Relaxed structures: In0.5Ga0.5As/In0.375Al0.625As on In0.375Al0.625As(001)

Each layer is strained to the substrate's lattice, and an alloy is one quasirandom cell.

A superlattice of the two layers (Al15As48Ga12In21), relaxed in r2SCAN:
96
Lattice="8.235 0 0 0 8.235 0 0 0 35.1731" pbc="T T T"
Ga 4.131 4.172 0.677
Ga 8.212 4.178 0.65
Ga 4.139 8.174 0.679
In 8.214 8.171 0.695
As 2.05 4.151 1.996
As 6.175 4.224 2.076
As 2.172 8.216 2.113
As 6.062 8.123 2.195
In 2.102 2.105 3.62
In 6.14 2.095 3.623
Ga 6.134 6.132 3.626
In 2.093 6.141 3.667
As 8.115 6.175 5.054
As 0.004 2.053 5.155
As 4.232 6.07 5.177
As 4.121 2.171 5.277
In 8.197 4.149 6.691
Ga 4.161 4.155 6.705
In 4.156 8.206 6.699
In 8.188 8.197 6.697
As 2.164 4.223 8.121
As 6.075 4.12 8.239
As 2.054 8.128 8.234
As 6.173 0.009 8.353
In 2.092 2.092 9.65
Ga 2.098 6.139 9.643
Ga 6.137 2.098 9.671
Ga 6.145 6.148 9.657
As 0.003 6.071 10.974
As 8.129 2.17 11.076
As 4.122 6.177 11.084
As 4.219 2.051 11.187
Ga 4.146 4.144 12.497
Ga 8.194 4.153 12.5
Ga 4.16 8.2 12.53
In 8.202 8.207 12.494
As 2.063 4.109 13.806
As 2.153 0.015 13.916
As 6.158 4.214 13.932
As 6.091 8.134 14.041
In 2.09 6.144 15.43
In 2.099 2.098 15.478
In 6.141 2.09 15.485
Ga 6.135 6.139 15.46
As 8.142 6.08 16.867
As 0.004 2.152 17.032
As 4.201 6.16 16.98
As 4.119 2.063 17.146
Al 4.134 4.166 18.423
Al 8.218 4.173 18.397
Al 4.135 8.178 18.415
In 8.22 8.177 18.435
As 2.054 4.248 19.759
As 6.18 4.227 19.798
As 2.175 8.114 19.878
As 6.06 8.129 19.916
In 2.096 2.098 21.28
In 6.14 2.096 21.319
Al 2.09 6.142 21.328
Al 6.146 6.14 21.34
As 0.003 6.171 22.657
As 0.012 2.054 22.817
As 4.115 6.057 22.771
As 4.107 2.162 22.932
Al 4.115 4.146 24.332
In 0.004 4.153 24.335
In 0.004 8.19 24.331
In 4.115 8.192 24.327
As 2.17 4.131 25.826
As 6.067 4.13 25.822
As 2.06 8.228 25.937
As 6.176 8.229 25.933
Al 2.091 2.092 27.239
Al 6.145 2.092 27.239
Al 2.091 6.149 27.233
Al 6.145 6.149 27.233
As 0.002 6.06 28.526
As 0.001 2.171 28.571
As 4.116 6.182 28.639
As 4.117 2.055 28.682
Al 0.004 4.143 30.039
Al 4.115 4.144 30.028
In 0.004 8.209 30.024
Al 4.115 8.209 30.056
As 2.072 4.206 31.41
As 6.165 4.215 31.391
As 2.153 8.149 31.523
As 6.084 8.142 31.506
In 6.144 2.096 32.932
Al 2.088 6.141 32.931
Al 6.148 6.142 32.922
In 2.095 2.094 32.975
As 8.231 6.088 34.26
As 4.122 6.158 34.364
As 8.216 2.148 34.484
As 4.143 2.063 34.587
